Relaxed structures: Ta2Ti3Ir

In Ta2Ti3Ir, a fraction x of the Ta atoms was replaced by Hf. Every composition used one cell of 12 atoms with 4 of these sites, and the atoms and the lattice relaxed.

Ta2Ti3Ir (R-3m), relaxed in vdW-DF3-opt2 (Quantum ESPRESSO):
{"group": "R-3m", "cell": {"a": 5.26, "c": 12.346}, "sites": [["Ir", "3a", 0, 0, 0], ["Ta", "6c", 0, 0, 0.376], ["Ti", "9d", 0, 0.5, 0.5]]}

HfTa3Ti6Ir2 (R3m), relaxed in PBEsol (our DFT code):
{"group": "R3m", "cell": {"a": 5.288, "c": 24.585}, "sites": [["Hf", "3a", 0, 0, 0.1876], ["Ir", "3a", 0, 0, 0.0001], ["Ir", "3a", 0, 0, 0.5002], ["Ta", "3a", 0, 0, 0.3131], ["Ta", "3a", 0, 0, 0.6884], ["Ta", "3a", 0, 0, 0.81], ["Ti", "9b", 0.0011, 0.5005, 0.251], ["Ti", "9b", 0.1676, 0.3351, 0.0825]]}

HfTa3Ti6Ir2 (R3m), relaxed in vdW-DF3-opt2 (Quantum ESPRESSO):
{"group": "R3m", "cell": {"a": 5.316, "c": 24.607}, "sites": [["Hf", "3a", 0, 0, 0.8124], ["Ir", "3a", 0, 0, 0.4997], ["Ir", "3a", 0, 0, 0.9999], ["Ta", "3a", 0, 0, 0.1901], ["Ta", "3a", 0, 0, 0.3115], ["Ta", "3a", 0, 0, 0.687], ["Ti", "9b", 0.0018, 0.5009, 0.2508], ["Ti", "9b", 0.1672, 0.3344, 0.0823]]}

HfTaTi3Ir (R3m), relaxed in r2SCAN (our DFT code):
{"group": "R3m", "cell": {"a": 5.405, "c": 12.3}, "sites": [["Hf", "3a", 0, 0, 0.3763], ["Ir", "3a", 0, 0, 0.0008], ["Ta", "3a", 0, 0, 0.6231], ["Ti", "9b", 0.0012, 0.5006, 0.5]]}

HfTaTi3Ir (R3m), relaxed in PBEsol (our DFT code):
{"group": "R3m", "cell": {"a": 5.345, "c": 12.243}, "sites": [["Hf", "3a", 0, 0, 0.376], ["Ir", "3a", 0, 0, 0.0006], ["Ta", "3a", 0, 0, 0.6238], ["Ti", "9b", 0.0012, 0.5006, 0.4999]]}

HfTaTi3Ir (R3m), relaxed in vdW-DF3-opt2 (Quantum ESPRESSO):
{"group": "R3m", "cell": {"a": 5.37, "c": 12.263}, "sites": [["Hf", "3a", 0, 0, 0.376], ["Ir", "3a", 0, 0, 0.0007], ["Ta", "3a", 0, 0, 0.6236], ["Ti", "9b", 0.0011, 0.5006, 0.4999]]}

HfTaTi3Ir (R3m), relaxed in HISS (our DFT code):
{"group": "R3m", "cell": {"a": 5.384, "c": 12.37}, "sites": [["Hf", "3a", 0, 0, 0.3766], ["Ir", "3a", 0, 0, 0.0008], ["Ta", "3a", 0, 0, 0.6209], ["Ti", "9b", 0.1667, 0.3334, 0.8339]]}

HfTaTi3Ir (R3m), relaxed in HSE06 (our DFT code):
{"group": "R3m", "cell": {"a": 5.404, "c": 12.315}, "sites": [["Hf", "3a", 0, 0, 0.3767], ["Ir", "3a", 0, 0, 0.0009], ["Ta", "3a", 0, 0, 0.6216], ["Ti", "9b", 0.0007, 0.5003, 0.5002]]}

Hf3TaTi6Ir2 (R3m), relaxed in PBEsol (our DFT code):
{"group": "R3m", "cell": {"a": 5.403, "c": 24.414}, "sites": [["Hf", "3a", 0, 0, 0.1868], ["Hf", "3a", 0, 0, 0.3125], ["Hf", "3a", 0, 0, 0.6893], ["Ir", "3a", 0, 0, 0.0002], ["Ir", "3a", 0, 0, 0.5001], ["Ta", "3a", 0, 0, 0.812], ["Ti", "9b", 0.0007, 0.5004, 0.7509], ["Ti", "9b", 0.1678, 0.3357, 0.5821]]}

Hf3TaTi6Ir2 (R3m), relaxed in vdW-DF3-opt2 (Quantum ESPRESSO):
{"group": "R3m", "cell": {"a": 5.425, "c": 24.466}, "sites": [["Hf", "3a", 0, 0, 0.1869], ["Hf", "3a", 0, 0, 0.3124], ["Hf", "3a", 0, 0, 0.6893], ["Ir", "3a", 0, 0, 0.0002], ["Ir", "3a", 0, 0, 0.5001], ["Ta", "3a", 0, 0, 0.8119], ["Ti", "9b", 0.0007, 0.5003, 0.7509], ["Ti", "9b", 0.1678, 0.3356, 0.5822]]}

Hf2Ti3Ir (R-3m), relaxed in vdW-DF3-opt2 (Quantum ESPRESSO):
{"group": "R-3m", "cell": {"a": 5.478, "c": 12.211}, "sites": [["Hf", "6c", 0, 0, 0.3753], ["Ir", "3a", 0, 0, 0], ["Ti", "9d", 0, 0.5, 0.5]]}
